Relaxed structures: I41/a BaAu2O4(100) on Pmn21 AgCu2PS4(110)

1 cell of BaAu2O4(100) on 1 of AgCu2PS4(110), with [010] along [001]; the film is strained by −4.3% and −4.5% in the plane and +6.2% along its normal. The learned potential PET-MAD placed the film on the substrate, for up to three pairs of terminations. DFT then relaxed up to 6 Å on each side of the interface, with the rest of the substrate held and the rest of the film rigid, and the same atoms of each slab alone.

The interface (8 Ag, 24 Au, 12 Ba, 16 Cu, 48 O, 8 P and 32 S atoms), relaxed in r2SCAN+rVV10:
148
Lattice="6.148 0 0 0 9.8216 0 0 0 53.76" pbc="T T F"
S 2.648 6.418 7.145
Ag 0.354 7.017 7.709
S 5.189 9.098 7.67
Cu 3.116 8.344 8.164
S 2.347 3.348 8.344
P 3.1 5.214 8.749
S 5.186 5.13 8.804
Cu 0.279 3.312 9.102
S 1.942 0.061 9.189
P 6.033 9.668 9.444
S 5.209 1.685 9.904
Cu 2.92 1.926 10.026
S 2.335 5.95 10.56
Cu 0.048 6.166 10.573
S 5.602 8.347 10.998
Ag 3.074 8.387 11.015
Ag 0.032 2.696 12.035
S 2.51 2.636 12.109
Cu 3.105 4.79 12.395
S 5.362 5.067 12.437
Cu 0.031 9.174 13.035
S 2.288 9.268 13.298
P 3.05 1.341 13.634
S 5.108 1.209 13.794
S 2.034 5.891 14.071
P 6.124 5.759 14.232
S 5.362 7.653 14.567
Cu 3.105 7.747 14.831
S 2.288 2.033 15.429
Cu 0.031 2.31 15.47
S 5.585 4.487 15.776
Ag 3.087 4.423 15.854
Ag 0.013 8.529 16.831
S 2.511 8.465 16.909
Cu 3.105 0.82 17.215
S 5.362 1.097 17.257
Cu 0.031 5.205 17.854
S 2.288 5.298 18.118
P 3.05 7.192 18.454
S 5.108 7.061 18.614
S 2.034 1.922 18.891
P 6.124 1.79 19.051
S 5.362 3.684 19.387
Cu 3.105 3.778 19.651
S 2.288 7.885 20.248
Cu 0.045 8.233 20.215
S 5.605 0.561 20.651
Ag 3.072 0.516 20.786
Ag 6.086 4.767 21.593
S 2.426 4.333 21.841
Cu 3.036 6.461 21.918
S 5.215 7.119 21.973
Cu 0.074 1.229 22.808
S 2.372 1.254 23.158
S 1.922 7.886 23.302
S 5.195 3.177 23.377
P 3.123 3.149 23.452
P 6.086 7.636 23.772
S 5.411 9.565 24.393
Cu 3.239 9.209 24.708
Ag 3.092 6.317 24.926
Cu 6.12 3.886 25.242
S 5.579 6.342 25.214
S 2.345 3.937 25.312
Au 0.947 0.292 26.056
O 5.987 1.99 26.139
O 2.17 8.445 26.224
O 2.601 1.097 26.878
O 5.802 4.522 27.051
Au 2.608 2.914 27.629
Ba 1.149 6.542 27.886
Ba 4.212 9.078 27.851
Au 5.692 2.793 27.954
O 2.669 4.657 28.618
O 5.668 1.067 28.918
O 3.38 7.065 29.395
Au 1.292 0.419 29.515
O 2.319 2.146 29.489
Au 4.333 5.327 29.492
O 0.329 8.511 29.454
O 5.281 3.606 29.715
O 3.007 9.513 30.22
O 6.02 6.042 30.279
Ba 1.392 4.093 31.208
Au 2.903 7.787 31.209
Au 5.965 7.782 31.232
Ba 4.422 1.635 31.284
O 2.819 6.073 32.213
O 5.893 9.5 32.209
Au 1.437 0.42 32.934
O 0.481 2.154 32.868
O 3.552 3.6 32.868
Au 4.51 5.331 32.937
O 5.471 7.061 33.002
O 2.396 8.512 33
O 3.132 1.159 33.654
O 0.053 4.596 33.664
Au 2.973 2.873 34.64
Au 6.053 2.877 34.641
Ba 1.439 6.568 34.641
Ba 4.511 9.008 34.641
O 5.893 1.162 35.626
O 2.819 4.59 35.622
Au 1.436 0.42 36.35
Au 4.511 5.331 36.347
O 3.555 7.064 36.281
O 0.478 8.511 36.281
O 2.397 2.15 36.415
O 5.47 3.601 36.413
O 0.058 6.069 37.067
O 3.127 9.507 37.077
Ba 4.513 1.657 38.054
Ba 1.438 4.097 38.054
Au 2.979 7.788 38.054
Au 6.047 7.784 38.053
O 2.819 6.073 39.039
O 5.893 9.5 39.035
O 0.481 2.154 39.694
O 3.552 3.6 39.694
Au 1.437 0.42 39.76
Au 4.51 5.331 39.763
O 5.471 7.061 39.828
O 2.396 8.512 39.826
O 3.132 1.159 40.48
O 0.053 4.596 40.49
Au 3.071 2.869 41.497
Au 6.138 2.868 41.492
Ba 1.533 6.521 41.477
Ba 4.601 9.04 41.45
O 6.051 1.144 42.456
O 3.02 4.59 42.492
O 0.675 8.501 43.031
O 3.836 7.035 43.058
Au 1.613 0.417 43.163
Au 4.752 5.287 43.209
O 2.615 2.132 43.293
O 5.695 3.554 43.308
O 0.298 5.997 43.946
O 3.295 9.49 43.878
Ba 1.787 4.12 44.932
Au 0.225 7.799 44.86
Au 3.142 7.782 44.854
Ba 4.803 1.458 44.978
O 0.38 9.601 45.587
O 2.967 6.251 46.067
O 4.03 3.6 46.194
Au 4.741 5.402 46.382
O 5.893 6.963 46.592

The strained slab of I41/a BaAu2O4(100) alone (24 Au, 12 Ba and 48 O atoms), relaxed in r2SCAN+rVV10:
84
Lattice="6.148 0 0 0 9.8216 0 0 0 33.6" pbc="T T F"
O 6.132 2.045 6.546
Au 1.277 0.632 6.814
O 1.945 8.62 7.124
O 3.119 1.242 7.233
O 5.716 4.683 7.519
Ba 1.217 6.452 8.228
Ba 4.278 8.97 8.235
Au 2.925 2.869 8.328
Au 5.746 2.908 8.284
O 5.667 1.118 9.232
O 2.729 4.596 9.257
Au 1.241 0.408 9.938
O 3.386 7.057 9.875
O 0.312 8.495 9.867
Au 4.399 5.352 10.003
O 2.142 2.155 10.078
O 5.375 3.633 10.112
O 2.981 9.531 10.635
O 6.098 6.09 10.708
Ba 4.457 1.653 11.682
Ba 1.398 4.149 11.712
Au 2.918 7.82 11.657
Au 5.999 7.812 11.674
O 2.852 6.109 12.667
O 5.926 9.537 12.663
O 0.514 2.19 13.322
O 3.584 3.636 13.322
Au 1.47 0.456 13.388
Au 4.543 5.367 13.391
O 5.503 7.097 13.457
O 2.429 8.548 13.454
O 3.165 1.195 14.108
O 0.086 4.632 14.118
Au 3.006 2.91 15.094
Au 6.085 2.913 15.096
Ba 1.472 6.605 15.095
Ba 4.544 9.044 15.095
O 5.926 1.199 16.08
O 2.852 4.626 16.076
O 3.588 7.101 16.735
O 0.51 8.547 16.736
Au 1.469 0.457 16.804
Au 4.544 5.367 16.801
O 2.429 2.187 16.87
O 5.503 3.638 16.867
O 0.091 6.106 17.521
O 3.16 9.543 17.531
Ba 4.546 1.694 18.508
Ba 1.47 4.133 18.508
Au 3.011 7.824 18.509
Au 6.08 7.821 18.507
O 2.852 6.109 19.493
O 5.926 9.537 19.489
O 0.514 2.19 20.148
O 3.584 3.636 20.149
Au 1.47 0.456 20.214
Au 4.543 5.367 20.217
O 5.503 7.097 20.283
O 2.429 8.548 20.28
O 3.165 1.195 20.934
O 0.086 4.632 20.945
Au 0.023 2.905 21.946
Ba 1.565 6.558 21.931
Ba 4.634 9.076 21.904
Au 3.104 2.906 21.951
O 6.083 1.181 22.91
O 3.053 4.626 22.946
O 3.869 7.072 23.512
O 0.708 8.537 23.486
Au 1.646 0.454 23.617
O 2.648 2.168 23.747
Au 4.784 5.324 23.663
O 5.727 3.59 23.763
O 3.328 9.526 24.332
O 0.331 6.033 24.4
Au 0.258 7.836 25.314
Au 3.175 7.818 25.308
Ba 4.836 1.494 25.432
Ba 1.82 4.157 25.386
O 0.412 9.637 26.042
O 2.999 6.287 26.521
O 4.062 3.636 26.648
Au 4.773 5.439 26.836
O 5.926 7 27.046

The interface (8 Ag, 24 Au, 12 Ba, 16 Cu, 48 O, 8 P and 32 S atoms), relaxed in r2SCAN+rVV10:
148
Lattice="6.148 0 0 0 9.8216 0 0 0 53.76" pbc="T T F"
S 2.648 6.418 7.008
S 5.189 9.098 7.532
Ag 0.354 7.017 7.571
Cu 3.116 8.344 8.026
S 2.347 3.348 8.206
P 3.1 5.214 8.612
S 5.186 5.13 8.667
Cu 0.279 3.312 8.965
S 1.942 0.061 9.052
P 6.033 9.668 9.306
S 5.209 1.685 9.767
Cu 2.92 1.926 9.889
S 2.335 5.95 10.422
Cu 0.048 6.166 10.436
S 5.602 8.347 10.861
Ag 3.074 8.387 10.878
Ag 0.032 2.696 11.898
S 2.51 2.636 11.972
Cu 3.105 4.79 12.258
S 5.362 5.067 12.3
Cu 0.031 9.174 12.897
S 2.288 9.268 13.161
P 3.05 1.341 13.497
S 5.108 1.209 13.657
S 2.034 5.891 13.934
P 6.124 5.759 14.094
S 5.362 7.653 14.43
Cu 3.105 7.747 14.694
S 2.288 2.033 15.291
Cu 0.031 2.31 15.333
S 5.585 4.487 15.639
Ag 3.087 4.423 15.717
Ag 0.013 8.529 16.694
S 2.511 8.465 16.772
Cu 3.105 0.82 17.078
S 5.362 1.097 17.119
Cu 0.031 5.205 17.717
S 2.288 5.298 17.981
P 3.05 7.192 18.317
S 5.108 7.061 18.477
S 2.034 1.922 18.754
P 6.124 1.79 18.914
S 5.362 3.684 19.25
Cu 3.105 3.778 19.513
S 2.288 7.885 20.111
Cu 0.037 8.181 20.133
S 5.586 0.518 20.468
Ag 3.085 0.461 20.565
Ag 0.017 4.586 21.514
S 2.528 4.576 21.557
S 5.391 6.966 21.896
Cu 3.119 6.82 21.96
Cu 0.01 1.168 22.586
S 2.263 1.316 22.847
P 3.056 3.213 23.002
S 5.091 3.059 23.255
P 6.122 7.693 23.708
S 2.059 7.686 23.753
S 5.333 9.533 24.122
Cu 3.057 9.665 24.5
S 2.221 4.147 24.746
Cu 6.098 4.275 24.849
S 5.509 6.388 25.181
O 2.487 3.012 25.866
O 2.015 0.204 26.148
Ag 3.776 7.647 26.245
Au 0.868 1.84 26.434
O 6.031 3.559 26.675
O 5.362 0.914 26.991
Au 2.455 9.137 27.887
Au 5.416 9.034 27.989
Ba 3.943 2.818 28.116
Ba 0.835 5.503 28.102
O 5.498 7.339 29.013
O 2.386 1.036 29.134
O 4.799 4.906 29.623
O 1.642 3.513 29.65
Au 3.789 6.616 29.687
O 2.808 8.324 29.697
Au 0.708 1.765 29.787
O 5.964 0.022 29.867
O 5.13 2.456 30.522
O 2.089 5.932 30.456
Ba 3.697 0.477 31.444
Au 2.176 4.211 31.44
Au 5.244 4.199 31.445
Ba 0.656 7.892 31.465
O 2.266 2.493 32.428
O 5.34 5.921 32.432
O 1.53 0.019 33.087
O 4.608 8.394 33.088
Au 0.574 1.752 33.153
O 5.763 3.482 33.219
O 2.689 4.933 33.222
Au 3.649 6.662 33.156
O 5.028 1.014 33.873
O 1.958 7.398 33.884
Ba 3.648 2.986 34.86
Ba 0.572 5.425 34.86
Au 2.107 9.117 34.861
Au 5.186 9.12 34.859
O 2.266 1.01 35.845
O 5.34 7.404 35.842
O 1.534 3.483 36.501
O 4.604 4.929 36.5
O 5.763 0.022 36.635
Au 0.575 1.752 36.569
Au 3.648 6.663 36.566
O 2.689 8.393 36.632
O 5.032 2.487 37.297
O 1.954 5.924 37.286
Ba 3.646 0.515 38.273
Au 2.112 4.21 38.273
Au 5.181 4.206 38.274
Ba 0.574 7.897 38.273
O 2.266 2.493 39.255
O 5.34 5.921 39.258
O 1.53 0.019 39.913
O 4.608 8.394 39.914
Au 0.574 1.752 39.979
O 5.763 3.482 40.045
O 2.689 4.933 40.048
Au 3.649 6.662 39.982
O 5.028 1.014 40.699
O 1.958 7.398 40.71
Ba 0.501 5.386 41.633
Au 2.013 9.117 41.713
Au 5.116 9.132 41.708
Ba 3.554 2.887 41.781
O 5.256 7.387 42.622
O 2.028 1.006 42.719
O 4.484 4.905 43.249
Au 3.547 6.661 43.292
O 5.453 0.056 43.525
O 2.606 8.392 43.455
Au 0.365 1.733 43.565
O 1.472 3.377 43.564
O 1.806 5.947 43.814
O 4.872 2.486 44.4
Au 4.801 4.323 45.229
Au 1.701 4.513 45.22
Ba 0.247 7.663 45.234
Ba 3.302 0.507 45.286
O 4.753 5.818 46.466
Au 3.279 7.171 46.637
O 4.561 8.618 46.552
O 1.893 5.72 46.722
O 1.973 8.595 46.697

The strained slab of I41/a BaAu2O4(100) alone (24 Au, 12 Ba and 48 O atoms), relaxed in r2SCAN+rVV10:
84
Lattice="6.148 0 0 0 9.8216 0 0 0 33.6" pbc="T T F"
O 2.21 0.853 6.693
O 2.122 3.709 6.721
Au 0.825 2.29 6.754
O 5.702 3.742 6.856
O 5.505 0.961 6.974
Ba 0.81 5.474 8.134
Ba 3.873 2.806 8.227
Au 5.5 9.29 8.197
Au 2.428 9.462 8.185
O 5.455 7.463 9.05
O 2.373 1.046 9.601
O 4.826 4.991 9.848
Au 3.793 6.688 9.831
O 2.695 8.327 9.837
O 1.565 3.499 9.91
Au 0.625 1.77 10.09
O 5.826 0.028 10.168
O 2.124 5.932 10.629
O 5.065 2.499 10.748
Ba 0.638 7.84 11.63
Au 2.155 4.231 11.659
Au 5.207 4.244 11.664
Ba 3.677 0.485 11.777
O 2.222 2.517 12.661
O 5.297 5.944 12.665
O 1.487 0.042 13.32
O 4.564 8.418 13.321
Au 0.531 1.776 13.386
Au 3.606 6.686 13.389
O 5.72 3.506 13.452
O 2.645 4.957 13.455
O 4.984 1.038 14.106
O 1.915 7.422 14.116
Ba 3.604 3.01 15.093
Ba 0.529 5.449 15.093
Au 2.063 9.141 15.094
Au 5.143 9.144 15.092
O 2.223 1.034 16.078
O 5.296 7.428 16.074
O 1.49 3.507 16.734
O 4.561 4.953 16.733
Au 0.532 1.776 16.802
Au 3.605 6.687 16.799
O 5.719 0.046 16.868
O 2.646 8.416 16.865
O 4.989 2.511 17.529
O 1.91 5.948 17.519
Ba 3.603 0.539 18.506
Au 2.069 4.233 18.506
Au 5.137 4.23 18.507
Ba 0.53 7.921 18.506
O 2.222 2.517 19.487
O 5.297 5.944 19.491
O 1.487 0.042 20.146
O 4.564 8.418 20.147
Au 0.531 1.776 20.212
Au 3.606 6.686 20.215
O 5.72 3.506 20.278
O 2.645 4.957 20.281
O 4.984 1.038 20.932
O 1.915 7.422 20.942
Ba 0.457 5.41 21.866
Au 1.969 9.141 21.946
Au 5.072 9.155 21.941
Ba 3.51 2.911 22.014
O 5.213 7.411 22.855
O 1.984 1.03 22.952
O 4.44 4.929 23.482
Au 3.503 6.685 23.525
O 2.563 8.416 23.688
O 5.41 0.08 23.758
Au 0.321 1.757 23.798
O 1.428 3.401 23.797
O 1.763 5.971 24.047
O 4.828 2.51 24.633
Ba 3.258 0.531 25.519
Au 4.757 4.347 25.462
Au 1.658 4.537 25.453
Ba 0.203 7.687 25.467
O 4.71 5.842 26.699
O 4.518 8.642 26.785
Au 3.235 7.195 26.87
O 1.93 8.619 26.93
O 1.849 5.744 26.955

The interface (8 Ag, 24 Au, 12 Ba, 16 Cu, 48 O, 8 P and 32 S atoms), relaxed in r2SCAN+rVV10:
148
Lattice="6.148 0 0 0 9.8216 0 0 0 53.76" pbc="T T F"
S 2.648 6.418 7.153
Ag 0.354 7.017 7.717
S 5.189 9.098 7.678
Cu 3.116 8.344 8.172
S 2.347 3.348 8.352
S 5.186 5.13 8.812
P 3.1 5.214 8.758
Cu 0.279 3.312 9.111
S 1.942 0.061 9.197
P 6.033 9.668 9.452
S 5.209 1.685 9.912
Cu 2.92 1.926 10.034
S 2.335 5.95 10.568
Cu 0.048 6.166 10.581
S 5.602 8.347 11.007
Ag 3.074 8.387 11.024
Ag 0.032 2.696 12.043
S 2.51 2.636 12.117
Cu 3.105 4.79 12.403
S 5.362 5.067 12.445
Cu 0.031 9.174 13.043
S 2.288 9.268 13.306
P 3.05 1.341 13.642
S 5.108 1.209 13.802
S 2.034 5.891 14.079
P 6.124 5.759 14.24
S 5.362 7.653 14.575
Cu 3.105 7.747 14.839
S 2.288 2.033 15.437
Cu 0.031 2.31 15.479
S 5.585 4.487 15.784
Ag 3.087 4.423 15.863
Ag 0.013 8.529 16.839
S 2.511 8.465 16.917
Cu 3.105 0.82 17.223
S 5.362 1.097 17.265
Cu 0.031 5.205 17.863
S 2.288 5.298 18.126
P 3.05 7.192 18.462
S 5.108 7.061 18.622
S 2.034 1.922 18.899
P 6.124 1.79 19.059
S 5.362 3.684 19.395
Cu 3.105 3.778 19.659
S 2.288 7.885 20.256
Cu 0.035 8.211 20.265
Ag 3.128 0.451 20.682
S 5.633 0.556 20.672
Ag 6.106 4.633 21.635
S 2.46 4.447 21.727
Cu 3.068 6.638 21.99
S 5.317 7.01 22.016
Cu 0.086 1.181 22.86
S 2.403 1.203 23.038
P 3.108 3.13 23.192
S 5.151 3.125 23.429
S 2.003 7.863 23.587
P 6.13 7.552 23.852
S 5.472 9.491 24.454
Ag 3.246 6.108 24.721
Cu 3.456 0.521 25.014
S 2.213 3.877 25.03
S 5.628 6.17 25.287
Cu 5.489 3.704 25.543
Au 1.031 0.012 25.996
O 3.241 3.325 26.14
O 5.849 1.87 26.249
O 2.813 0.54 26.898
O 5.781 4.247 27.367
Au 2.686 2.325 27.879
Ba 4.336 8.556 27.944
Au 5.707 2.427 28.122
Ba 1.253 5.97 28.057
O 5.688 0.591 28.922
O 2.653 4.035 28.924
O 3.433 6.518 29.502
O 0.28 7.964 29.519
Au 1.271 9.679 29.581
O 2.284 1.549 29.662
Au 4.353 4.762 29.707
O 5.301 3.051 29.986
O 2.988 8.94 30.271
O 6.075 5.511 30.372
Au 2.919 7.239 31.315
Au 5.991 7.238 31.34
Ba 4.431 1.054 31.412
Ba 1.409 3.535 31.39
O 2.853 5.527 32.328
O 5.927 8.955 32.325
O 0.515 1.608 32.983
O 3.585 3.054 32.984
Au 1.471 9.696 33.049
Au 4.544 4.785 33.052
O 5.504 6.515 33.118
O 2.43 7.966 33.115
O 3.166 0.613 33.769
O 0.087 4.05 33.78
Au 3.007 2.328 34.756
Au 6.086 2.331 34.757
Ba 1.473 6.022 34.756
Ba 4.545 8.462 34.757
O 5.927 0.617 35.741
O 2.853 4.044 35.738
O 3.589 6.519 36.396
O 0.511 7.965 36.397
O 2.43 1.605 36.531
O 5.504 3.055 36.528
Au 4.545 4.785 36.462
Au 1.47 9.696 36.465
O 0.091 5.524 37.182
O 3.161 8.961 37.193
Ba 4.547 1.112 38.169
Ba 1.471 3.551 38.17
Au 3.012 7.242 38.17
Au 6.081 7.238 38.169
O 2.853 5.527 39.154
O 5.927 8.955 39.151
O 0.515 1.608 39.809
O 3.585 3.054 39.81
Au 4.544 4.785 39.879
O 5.504 6.515 39.944
O 2.43 7.966 39.941
Au 1.471 9.696 39.876
O 3.166 0.613 40.595
O 0.087 4.05 40.606
Ba 1.58 6.006 41.534
Au 0.015 2.33 41.631
Au 3.1 2.325 41.623
Ba 4.666 8.504 41.557
O 3.013 4.041 42.606
O 6.087 0.639 42.655
O 3.725 6.466 43.093
O 0.687 8.027 43.109
Au 4.739 4.777 43.26
Au 1.673 9.739 43.285
O 2.637 1.639 43.445
O 5.681 3.038 43.432
O 0.359 5.498 43.843
O 3.444 9.003 43.837
Au 0.517 7.208 44.92
Au 3.414 7.327 44.894
Ba 1.657 3.69 44.972
Ba 4.761 0.549 45.483
O 0.608 9.001 45.708
O 3.175 5.536 45.819
Au 4.993 5.446 46.514
O 3.473 8.412 46.478
O 0.661 6.091 46.606

The strained slab of I41/a BaAu2O4(100) alone (24 Au, 12 Ba and 48 O atoms), relaxed in r2SCAN+rVV10:
84
Lattice="6.148 0 0 0 9.8216 0 0 0 33.6" pbc="T T F"
Au 1.108 0.675 6.636
O 5.361 0.969 6.744
O 2.73 3.637 6.882
O 2.9 0.711 7.334
O 5.57 3.935 7.476
Ba 1.242 5.544 8.118
Au 5.54 2.218 8.336
Ba 4.361 8.617 8.293
Au 2.682 2.441 8.37
O 5.688 0.542 9.448
O 2.639 4.041 9.523
O 3.437 6.501 9.821
O 0.373 7.901 9.806
Au 4.414 4.787 10.005
Au 1.321 9.637 9.977
O 2.318 1.511 10.125
O 5.429 3.085 10.128
O 0.003 5.509 10.618
O 3.053 8.914 10.624
Au 2.957 7.208 11.637
Au 6.043 7.207 11.633
Ba 4.468 1.071 11.745
Ba 1.39 3.528 11.766
O 2.883 5.497 12.657
O 5.957 8.924 12.654
O 0.545 1.577 13.312
O 3.616 3.024 13.313
Au 4.574 4.755 13.381
O 5.535 6.485 13.447
O 2.46 7.936 13.444
Au 1.501 9.665 13.378
O 3.196 0.582 14.098
O 0.117 4.02 14.109
Au 3.037 2.297 15.085
Au 6.117 2.301 15.086
Ba 1.503 5.992 15.085
Ba 4.575 8.431 15.085
O 5.957 0.586 16.07
O 2.884 4.013 16.067
O 3.619 6.488 16.725
O 0.542 7.934 16.726
Au 4.575 4.754 16.791
Au 1.5 9.666 16.794
O 2.461 1.574 16.86
O 5.534 3.025 16.857
O 0.122 5.493 17.511
O 3.191 8.93 17.522
Ba 4.577 1.081 18.498
Ba 1.502 3.521 18.499
Au 3.043 7.211 18.499
Au 6.111 7.208 18.498
O 2.883 5.497 19.483
O 5.957 8.924 19.48
O 0.545 1.577 20.138
O 3.616 3.024 20.139
Au 4.574 4.755 20.207
Au 1.501 9.665 20.204
O 5.535 6.485 20.273
O 2.46 7.936 20.27
O 3.196 0.582 20.924
O 0.117 4.02 20.935
Ba 1.61 5.975 21.863
Ba 4.696 8.473 21.886
Au 0.045 2.299 21.96
Au 3.13 2.294 21.952
O 3.043 4.01 22.935
O 6.117 0.609 22.984
O 3.755 6.435 23.422
O 0.718 7.996 23.439
Au 4.769 4.746 23.589
Au 1.703 9.708 23.614
O 2.668 1.609 23.774
O 5.711 3.007 23.761
O 0.389 5.467 24.172
O 3.474 8.972 24.166
Au 0.547 7.178 25.249
Au 3.445 7.297 25.223
Ba 1.688 3.659 25.301
Ba 4.791 0.519 25.812
O 0.638 8.97 26.037
O 3.206 5.505 26.148
Au 5.023 5.416 26.843
O 3.504 8.381 26.807
O 0.691 6.061 26.935
